Relaxed surfaces of TiGeF6 (P213)

Miller indices refer to the conventional cell with roughly a = 8.0 Å. A slab's termination, or an adsorbate's site, needn't be the most stable one. Unless it was free, the lattice is the bulk crystal's, which may come from another functional.

A (100) slab (48 F, 8 Ge and 8 Ti atoms), relaxed in r2SCAN with the first 32 atoms held:
64
Lattice="8.1071 0 0 0 8.1071 0 0 0 32.1012" pbc="T T F"
F 0.874 0.646 12.591
F 3.476 7.185 12.892
F 1.131 4.631 13.102
F 7.461 6.674 13.149
F 7.185 2.922 13.446
Ti 7.49 4.671 13.407
F 5.487 4.928 13.378
Ge 3.938 3.938 13.909
Ge 7.992 0.115 14.139
F 3.132 1.131 14.601
Ti 3.436 7.49 14.641
F 1.433 7.233 14.67
F 3.408 5.487 14.898
F 5.185 7.53 14.945
F 7.53 4.975 15.155
F 4.928 3.408 15.457
F 3.179 7.461 16.644
F 0.577 0.922 16.946
F 4.699 1.433 17.203
F 2.922 3.476 17.156
F 6.674 3.179 17.431
Ti 4.671 3.436 17.46
F 4.975 5.185 17.5
Ge 0.115 4.169 17.962
Ge 4.169 7.992 18.193
Ti 0.617 0.617 18.695
F 2.62 0.874 18.723
F 0.922 6.976 18.655
F 6.976 0.577 18.999
F 0.646 2.62 18.952
F 4.631 3.132 19.209
F 7.233 4.699 19.511
F 4.693 4.092 7.778
F 4.402 1.473 8.791
F 0.119 0.865 8.896
F 2.596 3.377 9.272
Ti 4.366 3.417 9.359
F 6.355 3.094 9.551
Ge 7.989 4.05 9.816
Ge 4.258 0.429 10.413
F 2.355 0.75 10.392
F 4.509 4.824 10.414
F 0.611 6.908 10.537
Ti 0.403 0.555 10.604
F 0.473 2.58 10.841
F 4.369 2.199 11.088
F 6.799 0.592 11.152
F 7.211 4.706 11.418
F 0.896 0.653 20.683
F 1.308 4.646 20.949
F 3.738 6.253 21.013
F 7.634 6.634 21.26
Ti 7.705 4.609 21.497
F 7.496 2.855 21.564
F 3.598 0.77 21.687
Ge 3.849 4.482 21.689
F 5.752 4.804 21.709
Ge 0.118 8.103 22.285
F 1.752 7.148 22.55
Ti 3.741 7.47 22.742
F 5.511 7.431 22.829
F 7.988 4.919 23.206
F 3.705 5.526 23.31
F 3.414 0.038 24.323

A (100) slab (48 F, 8 Ge and 8 Ti atoms), relaxed in r2SCAN with the first 30 atoms held:
64
Lattice="8.1071 0 0 0 8.1071 0 0 0 29.7271" pbc="T T F"
F 3.476 7.185 11.705
F 1.131 4.631 11.915
F 7.461 6.674 11.962
Ti 7.49 4.671 12.22
F 5.487 4.928 12.191
F 7.185 2.922 12.259
Ge 3.938 3.938 12.722
Ge 7.992 0.115 12.952
F 3.132 1.131 13.414
F 1.433 7.233 13.483
Ti 3.436 7.49 13.454
F 3.408 5.487 13.711
F 5.185 7.53 13.758
F 7.53 4.975 13.968
F 4.928 3.408 14.27
F 3.179 7.461 15.457
F 0.577 0.922 15.759
F 4.699 1.433 16.016
F 2.922 3.476 15.969
F 6.674 3.179 16.244
Ti 4.671 3.436 16.273
F 4.975 5.185 16.313
Ge 0.115 4.169 16.775
Ge 4.169 7.992 17.006
Ti 0.617 0.617 17.508
F 2.62 0.874 17.536
F 0.922 6.976 17.468
F 6.976 0.577 17.812
F 0.646 2.62 17.765
F 4.631 3.132 18.022
F 4.639 4.179 6.713
F 4.323 1.496 7.598
F 8.104 0.875 7.69
F 2.513 3.379 8.114
Ti 4.281 3.412 8.246
F 6.26 3.069 8.442
Ge 7.918 4.004 8.62
F 2.267 0.697 9.128
Ge 4.166 0.385 9.177
F 0.51 6.876 9.271
Ti 0.312 0.521 9.386
F 4.402 4.757 9.382
F 0.408 2.542 9.654
F 4.257 2.123 9.924
F 6.721 0.554 9.967
F 7.204 4.703 10.233
F 0.838 0.581 11.352
F 7.269 4.635 18.375
F 0.903 0.65 19.494
F 1.386 4.608 19.76
F 3.85 6.176 19.803
F 7.699 6.595 20.074
F 3.705 0.703 20.345
Ti 7.795 4.575 20.341
F 7.597 2.822 20.456
Ge 3.941 4.439 20.55
F 5.84 4.75 20.599
Ge 0.189 8.057 21.108
F 1.847 7.122 21.285
Ti 3.826 7.465 21.481
F 5.594 7.433 21.613
F 0.003 4.929 22.037
F 3.784 5.55 22.129
F 3.468 0.126 23.014

A (211) slab (96 F, 16 Ge and 16 Ti atoms), relaxed in r2SCAN with the first 48 atoms held:
128
Lattice="11.4651 0 0 0 14.0418 0 0 0 27.8531" pbc="T T F"
F 5.881 3.162 11.617
F 10.013 5.135 11.636
F 8.451 10.213 11.596
F 11.07 9.996 11.665
F 1.208 5.533 11.777
F 4.673 5.533 12.033
F 4.101 11.752 12.006
Ti 0 4.324 12.258
F 1.47 11.752 12.286
Ti 9.472 9.005 12.401
F 10.39 12.397 12.514
Ge 2.866 2.141 12.905
F 8.207 7.843 12.85
Ti 2.866 10.43 12.905
F 9.156 0.635 13.04
Ge 8.436 2.407 12.999
F 10.908 7.717 12.997
F 0.392 0.454 13.11
F 10.231 3.036 13.204
F 1.396 3.3 13.298
F 4.318 9.573 13.462
F 1.658 9.573 13.884
F 3.941 3.3 13.982
F 11.304 5.316 14.01
F 9.659 9.816 13.969
Ti 10.592 13.685 14.056
F 5.976 12.523 14.248
Ge 5.733 7.087 14.372
F 3.028 11.752 14.424
F 8.355 4.893 14.679
Ge 0.163 7.087 14.654
F 8.994 12.661 14.745
F 4.281 0.454 14.946
F 2.718 5.533 14.905
F 0.148 12.523 14.927
F 5.337 5.316 14.975
F 6.941 0.852 15.086
F 10.405 0.852 15.343
F 9.833 7.071 15.316
F 7.203 7.071 15.595
Ti 5.733 13.685 15.568
Ti 3.739 4.324 15.711
F 4.658 7.717 15.823
F 2.475 3.162 16.16
Ti 8.599 5.75 16.215
Ge 8.599 11.502 16.215
F 5.176 3.036 16.307
Ge 2.703 11.768 16.309
F 9.198 7.853 6.969
F 3.3 13.459 7.586
F 0.198 0.853 7.727
Ge 5.843 2.41 7.742
F 2.635 6.84 7.706
F 5.546 9.992 7.772
F 6.101 7.377 7.872
F 8.546 0.346 8.008
Ge 0.409 2.485 8.259
F 5.256 0.819 8.421
F 11.019 6.935 8.705
Ti 9.625 8.026 8.652
F 10.462 9.572 8.703
F 10.006 2.503 8.812
F 7.305 2.457 8.934
Ti 5.949 8.761 8.932
F 7.84 9.053 8.917
F 2.498 1.546 9.023
F 4.756 3.206 9.124
F 8.406 6.442 9.165
Ti 3.446 14.024 9.259
Ge 2.478 7.103 9.42
F 4.205 8.182 9.431
Ti 8.746 1.123 9.57
F 4.705 12.435 9.557
F 3.551 5.399 9.729
F 6.213 5.144 9.874
F 2.112 13.134 10.01
F 10.157 0.273 10.22
F 5.698 10.146 10.397
F 7.49 0.264 10.478
F 6.519 7.642 10.573
F 9.589 8.01 10.695
F 4.234 0.597 10.807
Ti 4.769 4.292 10.766
F 0.281 3.16 10.925
Ge 7.645 6.162 10.865
F 8.775 2.449 11.127
Ge 0.005 11.77 11.051
Ge 5.748 11.964 11.055
F 3.227 3.332 11.397
F 2.617 9.58 11.375
F 3.47 10.044 16.407
F 4.493 12.442 16.527
F 6.142 9.766 16.599
F 7.15 12.698 16.611
F 10.028 4.878 16.778
F 7.374 4.869 17.15
F 5.55 0.674 17.336
F 3.911 5.105 17.301
F 9.694 12.747 17.307
F 0.693 9.343 17.372
Ti 4.824 8.918 17.45
Ge 0.362 2.192 17.587
F 1.075 6.382 17.693
F 8.723 7.133 17.66
F 1.9 0.898 17.918
F 3.221 7.882 17.935
Ge 5.779 2.447 18.019
F 5.833 7.673 18.255
F 9.817 9.988 18.298
F 10.735 0.716 18.451
F 3.897 2.291 18.507
F 4.607 10.011 18.805
Ti 11.343 9.275 18.938
F 8.12 0.863 19.005
Ge 2.275 6.548 18.981
F 3.129 12.965 19.005
Ti 9.284 13.588 19.031
F 0.786 2.934 19.121
F 8.162 12.232 19.217
Ti 3.178 0.643 19.366
Ge 8.155 7.727 19.414
F 10.271 7.928 19.689
F 1.302 8.146 19.655
F 0.336 10.631 19.935
F 8.176 6.084 19.998
F 4.802 0.633 20.089
F 10.064 13.414 20.578
F 2.164 0.928 20.736

A (110) slab (48 F, 8 Ge and 8 Ti atoms), relaxed in r2SCAN with the first 22 atoms held:
64
Lattice="8.1071 0 0 0 11.4651 0 0 0 26.2392" pbc="T T F"
F 0.874 4.336 11.13
F 0.646 6.967 11.291
F 1.433 1.791 11.525
Ti 3.436 1.993 11.686
Ge 0.115 8.762 11.686
Ge 7.992 2.866 11.849
F 4.631 7.147 11.835
F 5.185 1.806 11.93
F 4.975 9.807 12.078
F 3.132 3.258 12.895
F 3.179 0.557 13.083
F 7.233 8.042 13.157
F 7.185 5.341 13.344
F 0.922 10.257 14.161
F 1.131 6.793 14.309
F 0.577 1.452 14.404
Ge 3.938 5.733 14.39
Ti 7.49 6.606 14.553
Ge 4.169 11.302 14.553
F 5.487 6.808 14.714
F 4.699 1.632 14.948
F 4.928 4.262 15.109
F 7.192 1.481 6.86
F 3.075 6.657 7.256
F 1.232 1.471 8.45
F 0.65 4.482 8.416
Ti 7.606 1.163 8.523
Ge 3.961 5.752 8.462
Ge 3.999 0.011 8.65
F 0.29 7.173 8.657
F 5.593 1.039 8.893
F 7.711 10.922 8.882
F 4.665 7.443 9.219
F 4.939 10.033 9.373
Ti 0.491 5.743 9.649
F 2.47 5.915 9.725
F 7.442 2.353 10
F 6.894 5.434 10.07
F 3.487 3 10.238
F 3.434 0.408 10.408
F 6.67 8.467 10.624
F 2.915 8.887 10.656
Ti 4.659 8.581 10.806
Ti 0.606 0.018 15.433
F 2.617 0.132 15.615
F 6.969 11.177 15.583
F 7.488 8.19 15.831
F 7.541 5.599 16.001
F 2.84 3.165 16.17
F 3.389 6.246 16.24
F 6.524 2.684 16.515
Ti 4.545 2.856 16.59
F 0.886 10.031 16.866
F 0.611 1.156 17.021
F 1.54 7.559 17.346
F 3.658 9.142 17.357
F 4.343 1.426 17.583
Ge 8.052 8.588 17.589
Ti 3.552 7.436 17.717
Ge 8.015 2.847 17.777
F 4.704 4.117 17.823
F 5.286 7.128 17.789
F 7.129 1.942 18.984
F 3.138 7.118 19.379

A (210) slab (72 F, 12 Ge and 12 Ti atoms), relaxed in r2SCAN with the first 40 atoms held:
96
Lattice="8.1071 0 0 0 18.1279 0 0 0 27.0842" pbc="T T F"
F 7.53 15.715 11.247
F 4.631 11.265 11.411
F 3.408 16.174 11.589
Ge 4.169 3.471 11.678
Ge 0.115 12.844 11.781
F 7.461 0.141 11.869
F 0.577 5.05 12.048
F 3.476 0.6 12.212
F 7.185 9.074 12.272
F 4.975 13.712 12.483
Ti 0.617 3.35 12.557
F 4.699 5.049 12.62
F 6.976 3.059 12.658
F 2.62 3.439 12.8
F 7.233 11.696 12.948
F 1.433 17.159 13.049
Ti 3.436 17.3 13.266
Ge 3.938 9.115 13.388
F 5.185 17.045 13.438
F 0.874 1.571 13.479
F 4.928 7.493 13.605
F 1.131 10.147 13.646
Ge 7.992 18.076 13.697
Ti 7.49 9.892 13.818
F 5.487 10.033 14.035
F 3.179 15.495 14.136
F 6.674 5.625 14.284
F 2.922 6.004 14.426
F 0.646 4.015 14.464
Ti 4.671 5.714 14.527
F 0.922 13.48 14.601
F 3.132 18.117 14.812
F 7.53 8.464 14.872
F 4.631 4.014 15.037
F 3.408 8.923 15.215
Ge 4.169 14.348 15.303
Ge 0.115 5.593 15.406
F 7.461 11.018 15.495
F 0.577 15.926 15.673
F 3.476 11.477 15.837
F 0.666 9.758 7.336
Ge 4.068 10.481 8.208
F 4.319 6.134 8.264
F 0.158 12.227 8.255
F 7.284 16.182 8.624
Ti 0.333 10.594 8.856
F 2.416 10.888 8.904
F 1.791 6.558 9.028
F 6.727 10.126 9.036
F 4.661 12.047 9.002
F 3.719 8.539 9.318
F 7.188 0.619 9.382
Ti 3.673 6.722 9.773
F 0.912 8.914 9.825
Ge 3.936 16.374 9.761
F 4.823 14.614 9.869
F 1.262 17.285 10.023
Ti 7.588 17.144 10.08
Ge 0.596 7.154 10.429
F 5.46 17.141 10.407
F 3.392 4.876 10.467
F 5.125 6.886 10.74
F 0.549 11.278 10.713
F 6.652 12.879 10.667
F 2.899 13.175 10.824
Ti 4.663 12.972 10.918
F 0.966 2.678 10.977
F 2.348 7.235 11.256
F 6.402 1.829 15.828
F 5.019 6.386 16.107
Ti 0.609 14.22 16.166
F 1.071 2.178 16.344
F 6.952 14.017 16.261
F 2.598 14.313 16.417
F 4.603 15.914 16.372
F 7.446 4.188 16.617
Ge 4.649 1.909 16.655
F 1.406 10.051 16.677
Ti 3.534 10.048 17.004
F 5.315 9.907 17.061
F 0.77 12.578 17.215
F 4.966 0.15 17.259
Ti 7.727 2.342 17.312
Ge 7.99 10.818 17.323
F 3.134 8.445 17.702
F 7.772 0.525 17.767
F 2.673 17.066 18.048
F 5.845 2.506 18.056
F 0.608 15.145 18.083
F 6.469 16.304 18.18
Ti 4.387 16.598 18.228
F 3.23 11.01 18.46
F 0.265 2.93 18.82
F 4.212 14.965 18.829
Ge 0.014 16.711 18.876
F 4.719 17.434 19.748
